Relaxed structures: MgSe0.3125Te0.6875/Hg0.25Mg0.75Te on CdTe(001)

Each layer is strained to the substrate's lattice, and an alloy is one quasirandom cell.

A superlattice of the two layers (Hg7Mg41Se9Te39), relaxed in r2SCAN:
96
Lattice="9.232 0 0 0 9.232 0 0 0 36.9848" pbc="T T T"
Mg 0.006 4.64 0.688
Mg 4.61 4.613 0.759
Mg 0.115 9.196 0.826
Mg 4.501 9.228 0.891
Te 2.278 4.64 2.286
Te 6.954 4.642 2.296
Se 2.279 9.202 2.3
Te 6.953 9.201 2.329
Mg 2.185 2.197 3.68
Mg 7.056 2.321 3.834
Mg 2.291 7.027 3.779
Mg 6.94 6.905 3.933
Te 4.57 2.315 5.143
Se 4.566 6.914 5.131
Se 0.056 2.312 5.18
Se 0.051 6.918 5.161
Mg 0.018 9.219 6.434
Mg 0.132 4.629 6.495
Mg 4.599 9.111 6.517
Mg 4.483 4.733 6.577
Se 2.286 4.637 7.998
Te 6.943 4.635 7.984
Te 2.285 9.213 8.044
Te 6.946 9.213 8.012
Mg 2.307 2.438 9.44
Mg 2.29 6.794 9.475
Mg 6.922 2.309 9.571
Mg 6.931 6.922 9.605
Te 0.045 2.306 11.106
Te 4.568 2.305 11.104
Te 0.042 6.921 11.116
Te 4.565 6.926 11.115
Mg 4.463 0.004 12.737
Mg 0.007 4.622 12.673
Mg 4.598 4.611 12.684
Mg 0.143 9.218 12.712
Te 6.935 9.212 14.142
Te 6.928 4.634 14.23
Se 2.286 9.212 14.219
Te 2.294 4.632 14.26
Mg 2.189 2.18 15.642
Mg 7.036 2.275 15.718
Mg 2.292 7.045 15.714
Mg 6.933 6.958 15.787
Se 0.016 6.903 17.028
Se 0.017 2.326 17.064
Te 4.59 2.284 17.099
Se 4.597 6.951 17.051
Mg 0.01 4.628 18.351
Mg 4.611 4.75 18.467
Mg 4.632 9.103 18.493
Hg 9.224 9.207 18.565
Te 2.281 4.647 20.006
Te 6.956 4.645 20.007
Te 2.347 9.215 20.101
Te 6.88 9.214 20.141
Mg 6.929 2.359 21.631
Hg 2.318 2.354 21.684
Hg 2.28 6.893 21.742
Mg 6.952 6.883 21.681
Te 4.671 2.322 23.302
Te 9.189 2.319 23.299
Te 4.667 6.918 23.315
Te 9.18 6.92 23.362
Mg 4.625 0.007 24.888
Mg 9.226 0.022 24.907
Mg 4.626 4.616 24.903
Mg 9.226 4.601 24.919
Te 6.92 0 26.507
Te 6.921 4.615 26.511
Te 2.315 4.664 26.474
Te 2.314 9.202 26.476
Hg 2.31 2.32 28.113
Mg 6.913 2.306 28.089
Mg 2.311 6.93 28.127
Mg 6.915 6.925 28.103
Te 4.659 2.319 29.744
Te 9.188 2.352 29.721
Te 4.621 6.912 29.715
Te 9.22 6.874 29.692
Mg 4.649 4.622 31.339
Mg 4.63 9.225 31.288
Hg 9.206 9.225 31.323
Mg 9.202 4.625 31.367
Te 2.339 0.004 32.893
Te 2.318 4.607 32.886
Te 6.916 4.609 32.993
Te 6.866 9.231 32.963
Hg 2.341 6.92 34.541
Hg 2.319 2.306 34.566
Mg 6.92 2.282 34.577
Mg 6.907 6.941 34.56
Te 9.214 6.959 36.14
Te 4.643 2.269 36.226
Te 9.21 2.266 36.197
Te 4.643 6.957 36.22
